Relaxed structures from a DFT study of an adatom of Ni on free-standing monolayer 2H-MoS2

They can include metastable forms and reference structures, such as a clean host or a free molecule. Learned potentials proposed many of the starting structures, and made any amorphous part.

A slab (Mo36NiS72, charge +2), relaxed in r2SCAN+rVV10:
109
Lattice="19.0338 0 0 -9.5169 16.4837 0 0 0 19" pbc="T T F"
S 6.345 1.835 7.441
S 9.518 1.834 7.432
S 12.69 1.835 7.441
S -1.588 4.582 7.45
S 4.762 4.577 7.441
S 7.933 4.579 7.432
S 11.103 4.579 7.432
S 14.273 4.577 7.441
S -3.173 7.327 7.432
S 0.001 7.326 7.433
S 3.175 7.327 7.432
S 6.348 7.324 7.432
S 9.518 7.324 7.432
S 12.688 7.324 7.431
S -4.757 10.071 7.432
S -1.585 10.073 7.428
S 1.587 10.073 7.428
S 4.759 10.071 7.432
S 7.934 10.071 7.44
S 11.101 10.071 7.44
S -6.342 12.816 7.449
S -3.171 12.82 7.432
S 0.001 12.821 7.428
S 3.173 12.82 7.432
S 6.344 12.816 7.449
S -4.753 15.569 7.45
S -1.583 15.569 7.432
S 1.585 15.569 7.432
S 4.755 15.568 7.449
S 0.001 1.834 7.484
S 3.174 1.832 7.46
S 15.861 1.832 7.459
S 1.59 4.582 7.45
S 9.518 12.819 7.459
S -7.928 15.567 7.484
S 7.929 15.567 7.484
Mo 0.001 0 9.018
Mo 3.192 0.002 9.016
Mo 6.356 0.001 8.993
Mo 9.518 0.001 8.986
Mo 12.679 0.001 8.993
Mo 15.843 0.002 9.016
Mo 4.764 2.75 9.003
Mo 7.935 2.749 8.989
Mo 11.101 2.749 8.989
Mo 14.271 2.75 9.002
Mo 1.598 2.763 9.017
Mo 17.437 2.763 9.017
Mo -3.178 5.503 8.993
Mo 0.001 5.504 8.998
Mo 3.18 5.503 8.993
Mo 6.349 5.496 8.99
Mo 9.518 5.494 8.988
Mo 12.686 5.496 8.989
Mo -4.759 8.241 8.986
Mo -1.586 8.244 8.985
Mo 1.588 8.244 8.985
Mo 4.761 8.241 8.986
Mo 7.932 8.238 8.989
Mo 11.103 8.238 8.989
Mo -6.339 10.979 8.992
Mo -3.169 10.987 8.985
Mo 0.001 10.989 8.982
Mo 3.171 10.987 8.985
Mo 6.341 10.979 8.992
Mo 9.518 10.984 9.002
Mo -7.922 13.718 9.016
Mo -4.75 13.732 8.997
Mo -1.583 13.735 8.985
Mo 1.584 13.735 8.985
Mo 4.751 13.732 8.997
Mo 7.924 13.718 9.016
S 6.358 1.833 10.549
S 9.518 1.832 10.544
S 12.677 1.833 10.548
S 4.768 4.589 10.549
S 7.935 4.58 10.544
S 11.101 4.58 10.544
S 14.268 4.589 10.548
S -3.174 7.336 10.543
S 0.001 7.339 10.545
S 3.176 7.336 10.543
S 6.346 7.326 10.544
S 9.518 7.322 10.544
S 12.69 7.326 10.543
S -4.75 10.066 10.543
S -1.583 10.075 10.539
S 1.585 10.075 10.539
S 4.752 10.066 10.543
S 7.927 10.061 10.548
S 11.108 10.061 10.548
S -3.16 12.814 10.544
S 0.001 12.818 10.539
S 3.162 12.814 10.544
S -1.576 15.565 10.543
S 1.577 15.565 10.543
S 3.189 1.84 10.563
S 15.846 1.84 10.563
S 0.001 1.892 10.593
S -1.596 4.608 10.553
S 1.597 4.608 10.553
S -6.324 12.797 10.552
S 6.325 12.797 10.552
S 9.518 12.802 10.562
S -7.877 15.537 10.593
S 7.878 15.537 10.593
S -4.727 15.562 10.553
S 4.729 15.562 10.552
Ni 0.001 -0.001 11.572

A slab (Mo36NiS72), relaxed in r2SCAN+rVV10:
109
Lattice="19.0338 0 0 -9.5169 16.4837 0 0 0 19" pbc="T T F"
S 0 1.827 7.49
S 3.172 1.831 7.474
S 6.342 1.832 7.461
S 9.517 1.832 7.457
S 12.692 1.832 7.462
S 15.863 1.831 7.474
S -1.586 4.575 7.466
S 1.587 4.576 7.465
S 4.758 4.576 7.462
S 7.931 4.578 7.457
S 11.104 4.578 7.457
S 14.276 4.575 7.462
S -3.172 7.325 7.456
S 0.001 7.323 7.457
S 3.173 7.325 7.456
S 6.346 7.325 7.457
S 9.517 7.326 7.457
S 12.689 7.325 7.457
S -4.758 10.073 7.456
S -1.586 10.073 7.454
S 1.587 10.073 7.454
S 4.76 10.073 7.456
S 7.933 10.075 7.462
S 11.101 10.075 7.461
S -6.346 12.822 7.465
S -3.174 12.822 7.457
S 0.001 12.82 7.453
S 3.175 12.822 7.457
S 6.347 12.822 7.465
S 9.517 12.822 7.474
S -7.934 15.57 7.489
S -4.76 15.569 7.464
S -1.586 15.568 7.455
S 1.587 15.568 7.456
S 4.761 15.569 7.465
S 7.935 15.57 7.489
Mo 0.001 0 9.022
Mo 3.184 0.006 9.032
Mo 6.349 -0.001 9.015
Mo 9.517 -0.001 9.011
Mo 12.685 -0.001 9.016
Mo 15.851 0.006 9.033
Mo 4.762 2.749 9.024
Mo 7.932 2.747 9.014
Mo 11.102 2.747 9.014
Mo 14.273 2.748 9.025
Mo 1.597 2.753 9.033
Mo 17.437 2.753 9.033
Mo -3.173 5.498 9.016
Mo 0.001 5.496 9.02
Mo 3.174 5.498 9.016
Mo 6.346 5.495 9.014
Mo 9.517 5.494 9.013
Mo 12.689 5.495 9.014
Mo -4.758 8.242 9.012
Mo -1.586 8.243 9.011
Mo 1.587 8.243 9.011
Mo 4.759 8.242 9.012
Mo 7.931 8.241 9.014
Mo 11.104 8.241 9.014
Mo -6.341 10.986 9.015
Mo -3.171 10.988 9.011
Mo 0.001 10.989 9.009
Mo 3.172 10.988 9.011
Mo 6.343 10.986 9.016
Mo 9.518 10.986 9.024
Mo -4.756 13.735 9.019
Mo -1.585 13.736 9.011
Mo 1.586 13.736 9.011
Mo 4.757 13.735 9.019
Mo 7.931 13.724 9.032
Mo 11.104 13.724 9.032
S 3.181 1.836 10.587
S 6.351 1.831 10.573
S 9.517 1.83 10.569
S 12.683 1.831 10.574
S 15.853 1.836 10.587
S 0.001 1.893 10.642
S -1.591 4.593 10.578
S 1.593 4.593 10.578
S 4.762 4.584 10.573
S 7.932 4.579 10.569
S 11.102 4.579 10.569
S 14.273 4.584 10.574
S -3.172 7.331 10.569
S 0.001 7.331 10.569
S 3.173 7.331 10.569
S 6.345 7.326 10.569
S 9.517 7.325 10.569
S 12.69 7.326 10.569
S -4.754 10.07 10.568
S -1.584 10.074 10.566
S 1.585 10.074 10.566
S 4.755 10.07 10.569
S 7.928 10.068 10.573
S 11.107 10.068 10.573
S -6.334 12.808 10.577
S -3.167 12.818 10.569
S 0 12.819 10.566
S 3.168 12.818 10.569
S 6.336 12.808 10.577
S 9.517 12.811 10.587
S -7.876 15.536 10.641
S 7.877 15.536 10.641
S -4.742 15.565 10.577
S -1.581 15.565 10.568
S 1.582 15.565 10.569
S 4.743 15.565 10.578
Ni 0.001 -0.002 11.547

A slab (Mo36NiS72), relaxed in r2SCAN+rVV10:
109
Lattice="19.0338 0 0 -9.5169 16.4837 0 0 0 19" pbc="T T F"
S 3.164 1.825 7.634
S 6.343 1.826 7.6
S 9.52 1.826 7.6
S 12.698 1.825 7.635
S 1.578 4.574 7.634
S 4.754 4.576 7.599
S 7.931 4.576 7.589
S 11.109 4.576 7.599
S 14.285 4.574 7.635
S -3.166 7.312 7.622
S -0.005 7.313 7.622
S 3.167 7.326 7.6
S 6.343 7.327 7.589
S 9.52 7.327 7.589
S 12.696 7.326 7.6
S -4.756 10.074 7.606
S -1.585 10.069 7.609
S 1.585 10.074 7.606
S 4.756 10.078 7.6
S 7.932 10.079 7.599
S 11.107 10.078 7.6
S -6.353 12.831 7.622
S -3.175 12.822 7.609
S 0.004 12.822 7.609
S 3.182 12.831 7.622
S 6.345 12.831 7.635
S 9.518 12.831 7.635
S -4.772 15.57 7.622
S -1.586 15.565 7.606
S 1.601 15.57 7.622
S -0.018 1.82 7.738
S 15.881 1.82 7.738
S -1.586 4.544 7.677
S -7.96 15.585 7.677
S 4.789 15.585 7.678
S 7.931 15.589 7.738
Mo 7.931 2.747 9.15
Mo 6.347 5.495 9.145
Mo 9.515 5.495 9.145
Mo 4.759 8.241 9.15
Mo 7.931 8.239 9.145
Mo 11.104 8.242 9.15
Mo 3.18 -0.001 9.201
Mo 6.347 -0.001 9.163
Mo 9.515 -0.001 9.163
Mo 12.683 -0.001 9.201
Mo 4.77 2.749 9.164
Mo 11.093 2.749 9.164
Mo 1.615 2.763 9.207
Mo 14.248 2.763 9.207
Mo -3.175 5.501 9.201
Mo 0.004 5.501 9.201
Mo 3.18 5.503 9.164
Mo 12.683 5.503 9.165
Mo -4.758 8.244 9.163
Mo -1.585 8.244 9.173
Mo 1.587 8.244 9.163
Mo -6.342 10.987 9.164
Mo -3.171 10.989 9.163
Mo 0 10.989 9.163
Mo 3.171 10.987 9.164
Mo 6.342 10.978 9.165
Mo 9.521 10.978 9.165
Mo -7.926 13.73 9.201
Mo -4.756 13.735 9.173
Mo -1.586 13.735 9.163
Mo 1.585 13.735 9.173
Mo 4.755 13.73 9.201
Mo 7.931 13.704 9.207
Mo -1.586 2.765 9.294
Mo -9.501 16.474 9.294
Mo 6.33 16.474 9.295
S 3.218 1.84 10.745
S 6.358 1.834 10.714
S 9.505 1.834 10.714
S 12.645 1.84 10.745
S 1.617 4.613 10.745
S 4.774 4.587 10.712
S 7.931 4.582 10.701
S 11.089 4.587 10.712
S 14.246 4.613 10.745
S -3.177 7.346 10.735
S 0.006 7.346 10.734
S 3.182 7.335 10.714
S 6.348 7.324 10.701
S 9.515 7.324 10.701
S 12.681 7.335 10.714
S -4.757 10.074 10.719
S -1.585 10.079 10.722
S 1.586 10.074 10.719
S 4.755 10.061 10.714
S 7.931 10.056 10.713
S 11.108 10.061 10.714
S -6.329 12.806 10.735
S -3.167 12.817 10.722
S -0.004 12.817 10.722
S 3.158 12.806 10.735
S 6.33 12.777 10.745
S 9.533 12.777 10.745
S -4.738 15.562 10.734
S -1.586 15.567 10.719
S 1.567 15.562 10.735
S -1.585 4.626 10.789
S -7.889 15.544 10.789
S 4.718 15.544 10.789
S 0.134 1.908 10.892
S 15.729 1.908 10.892
S 7.931 15.414 10.893
Ni 17.448 0.916 11.411

A slab (Mo36NiS72, charge +1, net moment 1 μB), relaxed in r2SCAN+rVV10:
109
Lattice="19.0338 0 0 -9.5169 16.4837 0 0 0 19" pbc="T T F"
S 0 1.827 7.427
S 3.168 1.829 7.412
S 6.339 1.833 7.391
S 9.514 1.832 7.38
S 12.688 1.832 7.386
S 15.857 1.83 7.398
S -1.588 4.575 7.39
S 1.589 4.569 7.399
S 4.757 4.572 7.391
S 7.927 4.576 7.38
S 11.099 4.577 7.376
S 14.272 4.576 7.381
S -3.172 7.326 7.374
S 0.003 7.321 7.381
S 3.175 7.323 7.382
S 6.345 7.322 7.38
S 9.514 7.323 7.376
S 12.687 7.324 7.373
S -4.758 10.073 7.374
S -1.583 10.074 7.375
S 1.592 10.075 7.379
S 4.763 10.075 7.383
S 7.932 10.071 7.386
S 11.1 10.071 7.381
S -6.348 12.82 7.39
S -3.174 12.825 7.381
S 0.005 12.824 7.379
S 3.185 12.827 7.389
S 6.359 12.826 7.404
S 9.514 12.816 7.399
S -7.933 15.569 7.427
S -4.765 15.574 7.399
S -1.587 15.571 7.382
S 1.59 15.57 7.383
S 4.771 15.576 7.404
S 7.941 15.573 7.435
Mo 6.35 0.001 8.946
Mo 9.518 0.001 8.938
Mo 12.686 0.004 8.946
Mo 7.931 2.748 8.94
Mo 11.099 2.749 8.937
Mo 14.267 2.753 8.949
Mo -0.001 5.495 8.946
Mo 3.176 5.498 8.946
Mo 6.346 5.493 8.94
Mo 9.515 5.493 8.934
Mo 12.685 5.495 8.932
Mo 15.855 5.5 8.937
Mo -4.759 8.241 8.929
Mo -1.586 8.242 8.931
Mo 1.589 8.243 8.936
Mo 4.761 8.241 8.938
Mo 7.931 8.236 8.937
Mo 11.102 8.236 8.932
Mo -3.171 10.988 8.931
Mo 0.003 10.99 8.933
Mo 3.177 10.99 8.939
Mo 6.347 10.983 8.946
Mo 9.518 10.978 8.949
Mo 12.692 10.98 8.937
Mo -4.757 13.734 8.946
Mo -1.584 13.737 8.936
Mo 1.59 13.739 8.939
Mo 0.007 0.003 8.966
Mo 3.182 0.004 8.976
Mo 15.856 0.024 8.974
Mo 4.761 2.748 8.958
Mo 1.595 2.752 8.976
Mo 17.425 2.756 8.962
Mo 4.766 13.74 8.955
Mo 7.949 13.719 8.974
Mo 11.1 13.711 8.962
S 3.185 1.838 10.526
S 6.356 1.832 10.504
S 9.517 1.833 10.495
S 12.676 1.838 10.5
S 15.839 1.854 10.521
S -1.6 4.603 10.502
S 1.593 4.602 10.509
S 4.765 4.587 10.504
S 7.934 4.58 10.495
S 11.1 4.581 10.491
S 14.266 4.591 10.495
S -3.175 7.333 10.488
S -0.001 7.334 10.493
S 3.175 7.333 10.496
S 6.346 7.324 10.495
S 9.518 7.321 10.491
S 12.689 7.325 10.487
S -4.753 10.066 10.488
S -1.584 10.074 10.487
S 1.587 10.075 10.491
S 4.757 10.068 10.497
S 7.93 10.058 10.5
S 11.11 10.058 10.495
S -6.33 12.795 10.503
S -3.166 12.815 10.493
S 0.002 12.819 10.491
S 3.171 12.819 10.499
S 6.341 12.802 10.511
S 9.526 12.789 10.521
S -4.734 15.561 10.509
S -1.578 15.565 10.496
S 1.581 15.568 10.497
S 4.741 15.573 10.51
S -0.022 1.909 10.558
S -7.874 15.509 10.558
S 7.889 15.543 10.567
Ni 0.036 0.02 11.627

A slab (Mo36NiS72, charge +1, net moment 1 μB), relaxed in HSE06:
109
Lattice="18.902 0 0 -9.451 16.3696 0 0 0 19" pbc="T T F"
S 3.148 1.817 7.344
S 6.296 1.821 7.324
S 9.449 1.82 7.314
S 12.601 1.82 7.321
S 15.748 1.817 7.337
S -1.578 4.543 7.326
S 1.578 4.539 7.333
S 4.725 4.542 7.324
S 7.874 4.546 7.314
S 11.023 4.546 7.311
S 14.174 4.544 7.317
S -3.151 7.275 7.31
S 0.002 7.27 7.316
S 3.152 7.273 7.316
S 6.301 7.273 7.314
S 9.449 7.273 7.311
S 12.599 7.274 7.309
S -4.726 10.003 7.31
S -1.574 10.004 7.309
S 1.579 10.004 7.313
S 4.729 10.004 7.317
S 7.877 10.003 7.321
S 11.023 10.002 7.317
S -6.306 12.732 7.327
S -3.154 12.736 7.316
S 0.003 12.735 7.313
S 3.16 12.737 7.321
S 6.312 12.736 7.336
S 9.448 12.73 7.337
S -4.731 15.467 7.333
S -1.576 15.463 7.316
S 1.578 15.463 7.316
S 4.735 15.467 7.336
S 0 1.812 7.367
S -7.881 15.463 7.367
S 7.885 15.466 7.373
Mo 0.004 0.002 8.911
Mo 3.162 0.006 8.901
Mo 6.306 0.001 8.871
Mo 9.451 0.001 8.863
Mo 12.596 0.003 8.872
Mo 15.742 0.016 8.901
Mo 1.586 2.735 8.901
Mo 4.729 2.73 8.883
Mo 7.876 2.73 8.866
Mo 11.023 2.73 8.864
Mo 14.169 2.733 8.876
Mo 17.307 2.738 8.891
Mo -0.001 5.458 8.873
Mo 3.154 5.46 8.872
Mo 6.302 5.456 8.866
Mo 9.45 5.456 8.861
Mo 12.597 5.457 8.86
Mo 15.746 5.462 8.865
Mo -4.727 8.184 8.857
Mo -1.576 8.185 8.859
Mo 1.577 8.185 8.862
Mo 4.727 8.184 8.863
Mo 7.876 8.181 8.864
Mo 11.025 8.181 8.86
Mo -3.15 10.912 8.859
Mo 0.001 10.914 8.858
Mo 3.153 10.913 8.864
Mo 6.301 10.907 8.872
Mo 9.451 10.904 8.876
Mo 12.604 10.905 8.865
Mo -4.725 13.64 8.873
Mo -1.574 13.642 8.862
Mo 1.577 13.643 8.864
Mo 4.73 13.644 8.879
Mo 7.886 13.625 8.901
Mo 11.025 13.619 8.891
S 3.166 1.828 10.443
S 6.312 1.82 10.421
S 9.451 1.82 10.412
S 12.588 1.824 10.419
S 15.73 1.838 10.439
S 7.879 4.549 10.413
S 11.023 4.55 10.41
S -1.588 4.572 10.423
S 1.583 4.571 10.428
S 4.732 4.556 10.421
S 14.167 4.559 10.415
S -3.153 7.283 10.408
S -0.001 7.283 10.412
S 3.152 7.283 10.414
S 6.302 7.274 10.412
S 9.452 7.271 10.41
S 12.601 7.275 10.407
S -4.72 9.997 10.408
S -1.574 10.004 10.406
S 1.574 10.005 10.409
S 4.722 9.998 10.414
S 7.874 9.99 10.419
S 11.032 9.99 10.415
S -6.286 12.708 10.423
S -3.144 12.727 10.412
S 0.001 12.73 10.409
S 3.146 12.729 10.416
S 6.292 12.712 10.429
S 9.457 12.703 10.439
S -4.701 15.455 10.428
S -1.568 15.458 10.413
S 1.569 15.46 10.414
S 4.703 15.462 10.429
S -0.014 1.89 10.464
S -7.821 15.412 10.464
S 7.832 15.435 10.471
Ni 0.036 0.022 11.691

A slab (Mo36NiS72), relaxed in HSE06:
109
Lattice="18.902 0 0 -9.451 16.3696 0 0 0 19" pbc="T T F"
S 9.452 1.819 7.447
S 7.876 4.547 7.447
S 11.027 4.547 7.447
S -3.15 7.275 7.447
S 0 7.272 7.449
S 3.15 7.274 7.447
S 6.301 7.275 7.447
S 9.451 7.276 7.447
S 12.601 7.275 7.447
S -4.726 10.004 7.447
S -1.575 10.003 7.445
S 1.575 10.003 7.445
S 4.726 10.004 7.447
S -3.153 12.734 7.449
S 0 12.732 7.445
S 3.153 12.733 7.449
S -1.575 15.46 7.447
S 1.576 15.46 7.447
S 0 1.808 7.487
S 3.149 1.818 7.466
S 6.298 1.819 7.452
S 12.605 1.819 7.452
S 15.754 1.818 7.466
S -1.575 4.543 7.457
S 1.575 4.542 7.457
S 4.725 4.544 7.452
S 14.177 4.544 7.452
S 7.877 10.005 7.452
S 11.024 10.006 7.452
S -6.304 12.734 7.457
S 6.304 12.734 7.457
S 9.451 12.733 7.466
S -7.884 15.465 7.487
S -4.729 15.462 7.457
S 4.73 15.462 7.457
S 7.885 15.465 7.487
Mo 0 -0.001 9.024
Mo 3.161 0.006 9.017
Mo 6.305 -0.001 8.999
Mo 9.452 0 8.994
Mo 12.598 -0.001 8.999
Mo 15.742 0.006 9.017
Mo 1.586 2.734 9.017
Mo 4.729 2.73 9.007
Mo 7.877 2.729 8.996
Mo 11.026 2.729 8.996
Mo 14.174 2.73 9.006
Mo 17.317 2.734 9.017
Mo -3.152 5.46 8.999
Mo 0 5.458 9.003
Mo 3.152 5.46 8.999
Mo 6.302 5.457 8.996
Mo 9.451 5.456 8.995
Mo 12.601 5.457 8.996
Mo -4.725 8.185 8.994
Mo -1.575 8.186 8.994
Mo 1.575 8.185 8.994
Mo 4.725 8.184 8.994
Mo 7.876 8.183 8.996
Mo 11.026 8.184 8.996
Mo -6.298 10.91 8.999
Mo -3.15 10.912 8.994
Mo 0 10.913 8.993
Mo 3.149 10.912 8.994
Mo 6.298 10.909 8.999
Mo 9.451 10.909 9.007
Mo -4.724 13.64 9.003
Mo -1.574 13.641 8.994
Mo 1.574 13.641 8.994
Mo 4.724 13.64 9.003
Mo 7.876 13.629 9.017
Mo 11.026 13.629 9.017
S 6.308 1.819 10.548
S 9.452 1.818 10.543
S 12.595 1.819 10.547
S 7.877 4.548 10.543
S 11.025 4.548 10.543
S 4.729 4.553 10.548
S 14.173 4.553 10.547
S -3.151 7.28 10.543
S 0 7.28 10.544
S 3.151 7.28 10.543
S 6.3 7.275 10.543
S 9.451 7.274 10.543
S 12.602 7.276 10.543
S -4.722 10.001 10.543
S -1.574 10.004 10.541
S 1.574 10.004 10.541
S 4.721 10 10.543
S 7.872 9.997 10.548
S 11.029 9.998 10.548
S -3.145 12.729 10.544
S 0 12.73 10.541
S 3.146 12.729 10.544
S -1.57 15.458 10.543
S 1.571 15.458 10.543
S 3.16 1.824 10.562
S 15.743 1.824 10.562
S 0 1.885 10.614
S -1.581 4.562 10.553
S 1.581 4.561 10.553
S -6.291 12.719 10.553
S 6.291 12.719 10.553
S 9.451 12.72 10.562
S -7.818 15.427 10.613
S 7.819 15.426 10.614
S -4.709 15.458 10.553
S 4.71 15.458 10.553
Ni 0 0 11.555

A slab (Mo36NiS72, charge -1, net moment 1 μB), relaxed in r2SCAN+rVV10:
109
Lattice="19.0338 0 0 -9.5169 16.4837 0 0 0 19" pbc="T T F"
S 0 1.827 7.491
S 3.174 1.83 7.478
S 6.342 1.832 7.468
S 9.518 1.831 7.463
S 12.694 1.832 7.467
S 15.862 1.832 7.477
S -1.585 4.577 7.469
S 1.585 4.576 7.469
S 4.758 4.574 7.467
S 7.932 4.578 7.464
S 11.103 4.579 7.464
S 14.275 4.575 7.467
S -3.173 7.327 7.462
S 0 7.323 7.463
S 3.173 7.325 7.462
S 6.344 7.325 7.463
S 9.516 7.324 7.464
S 12.689 7.326 7.463
S -4.759 10.073 7.462
S -1.585 10.074 7.46
S 1.586 10.074 7.46
S 4.758 10.072 7.462
S 7.933 10.074 7.467
S 11.1 10.075 7.467
S -6.345 12.821 7.47
S -3.174 12.823 7.464
S 0 12.82 7.461
S 3.176 12.822 7.463
S 6.346 12.821 7.469
S 9.517 12.818 7.477
S -7.933 15.569 7.491
S -4.76 15.567 7.47
S -1.584 15.568 7.462
S 1.587 15.569 7.462
S 4.762 15.568 7.47
S 7.935 15.569 7.491
Mo 0.001 -0.001 9.02
Mo 3.184 0.006 9.034
Mo 6.349 -0.001 9.019
Mo 9.518 0 9.016
Mo 12.687 -0.001 9.019
Mo 15.852 0.007 9.033
Mo 4.761 2.747 9.027
Mo 7.932 2.747 9.018
Mo 11.103 2.747 9.018
Mo 14.275 2.749 9.026
Mo 1.598 2.752 9.034
Mo 17.436 2.753 9.033
Mo -3.174 5.498 9.018
Mo 0 5.496 9.021
Mo 3.173 5.497 9.019
Mo 6.345 5.494 9.017
Mo 9.517 5.494 9.017
Mo 12.689 5.495 9.018
Mo -4.758 8.242 9.015
Mo -1.586 8.243 9.014
Mo 1.586 8.242 9.014
Mo 4.758 8.241 9.015
Mo 7.93 8.24 9.017
Mo 11.103 8.24 9.018
Mo -6.343 10.986 9.019
Mo -3.171 10.989 9.015
Mo 0 10.989 9.013
Mo 3.171 10.989 9.014
Mo 6.342 10.985 9.018
Mo 9.516 10.985 9.027
Mo -4.756 13.735 9.022
Mo -1.585 13.736 9.015
Mo 1.587 13.736 9.015
Mo 4.757 13.735 9.022
Mo 7.932 13.722 9.034
Mo 11.102 13.722 9.034
S 3.181 1.835 10.587
S 6.351 1.831 10.575
S 9.518 1.829 10.57
S 12.686 1.831 10.574
S 15.854 1.836 10.587
S 0 1.893 10.638
S -1.591 4.593 10.576
S 1.591 4.592 10.577
S 4.761 4.582 10.574
S 7.933 4.579 10.571
S 11.102 4.58 10.571
S 14.273 4.583 10.574
S -3.173 7.331 10.569
S 0 7.33 10.57
S 3.173 7.33 10.569
S 6.343 7.326 10.57
S 9.516 7.323 10.571
S 12.691 7.326 10.57
S -4.755 10.07 10.57
S -1.584 10.074 10.568
S 1.585 10.074 10.567
S 4.754 10.069 10.569
S 7.928 10.067 10.574
S 11.105 10.068 10.574
S -6.334 12.809 10.577
S -3.168 12.819 10.571
S 0.001 12.818 10.568
S 3.17 12.818 10.57
S 6.335 12.809 10.577
S 9.517 12.81 10.587
S -7.877 15.536 10.638
S 7.878 15.536 10.638
S -4.743 15.564 10.578
S -1.58 15.566 10.57
S 1.583 15.566 10.57
S 4.746 15.565 10.577
Ni 0 -0.001 11.54

A slab (Mo36NiS72, charge -1, net moment 1 μB), relaxed in r2SCAN+rVV10:
109
Lattice="19.0338 0 0 -9.5169 16.4837 0 0 0 19" pbc="T T F"
S 3.164 1.824 7.643
S 6.343 1.826 7.607
S 9.519 1.826 7.608
S 12.699 1.825 7.643
S 1.578 4.574 7.643
S 4.753 4.576 7.607
S 7.931 4.575 7.596
S 11.109 4.576 7.607
S 14.284 4.574 7.643
S -3.166 7.313 7.629
S -0.006 7.313 7.629
S 3.167 7.325 7.608
S 6.344 7.327 7.596
S 9.519 7.327 7.596
S 12.696 7.326 7.608
S -4.757 10.074 7.613
S -1.586 10.068 7.616
S 1.585 10.074 7.613
S 4.755 10.078 7.608
S 7.931 10.078 7.607
S 11.108 10.079 7.608
S -6.353 12.83 7.629
S -3.174 12.822 7.616
S 0.003 12.822 7.616
S 3.182 12.83 7.629
S 6.345 12.831 7.643
S 9.517 12.831 7.643
S -4.773 15.57 7.629
S -1.586 15.564 7.612
S 1.601 15.57 7.629
S -0.018 1.822 7.746
S 15.881 1.822 7.747
S -1.586 4.543 7.685
S -7.958 15.584 7.684
S 4.786 15.584 7.684
S 7.932 15.588 7.748
Mo 4.77 2.749 9.169
Mo 7.931 2.747 9.155
Mo 11.093 2.749 9.169
Mo 1.615 2.763 9.214
Mo 14.247 2.764 9.214
Mo -3.175 5.501 9.206
Mo 0.003 5.501 9.206
Mo 3.181 5.503 9.17
Mo 6.347 5.496 9.15
Mo 9.515 5.496 9.15
Mo 12.682 5.503 9.17
Mo -4.758 8.244 9.169
Mo -1.586 8.244 9.178
Mo 1.587 8.244 9.169
Mo 4.76 8.241 9.155
Mo 7.931 8.239 9.15
Mo 11.103 8.241 9.155
Mo -6.341 10.988 9.169
Mo -3.171 10.989 9.168
Mo 0 10.989 9.168
Mo 3.17 10.987 9.168
Mo 6.342 10.978 9.17
Mo 9.521 10.978 9.17
Mo -7.926 13.729 9.207
Mo -4.755 13.734 9.178
Mo -1.586 13.735 9.167
Mo 1.584 13.734 9.178
Mo 4.754 13.729 9.207
Mo 7.931 13.701 9.214
Mo -6.337 16.481 9.206
Mo -3.169 16.482 9.168
Mo -0.003 16.482 9.168
Mo 3.165 16.482 9.206
Mo -1.585 2.764 9.299
Mo -9.497 16.477 9.299
Mo 6.325 16.475 9.298
S 3.219 1.838 10.748
S 6.358 1.834 10.717
S 9.504 1.834 10.717
S 12.644 1.838 10.748
S 1.618 4.615 10.748
S 4.773 4.587 10.715
S 7.931 4.581 10.704
S 11.089 4.588 10.715
S 14.245 4.614 10.748
S -3.176 7.346 10.737
S 0.005 7.346 10.737
S 3.182 7.335 10.717
S 6.349 7.324 10.704
S 9.514 7.324 10.704
S 12.681 7.335 10.717
S -4.757 10.074 10.722
S -1.586 10.078 10.724
S 1.586 10.074 10.721
S 4.754 10.061 10.717
S 7.931 10.054 10.716
S 11.109 10.061 10.717
S -6.329 12.804 10.737
S -3.166 12.818 10.724
S -0.006 12.817 10.724
S 3.157 12.804 10.737
S 6.33 12.777 10.749
S 9.532 12.776 10.749
S -4.738 15.562 10.737
S -1.586 15.565 10.721
S 1.566 15.562 10.737
S -1.586 4.624 10.791
S -7.888 15.544 10.792
S 4.716 15.544 10.792
S 0.134 1.909 10.896
S 15.728 1.908 10.896
S 7.931 15.413 10.896
Ni 17.448 0.915 11.404
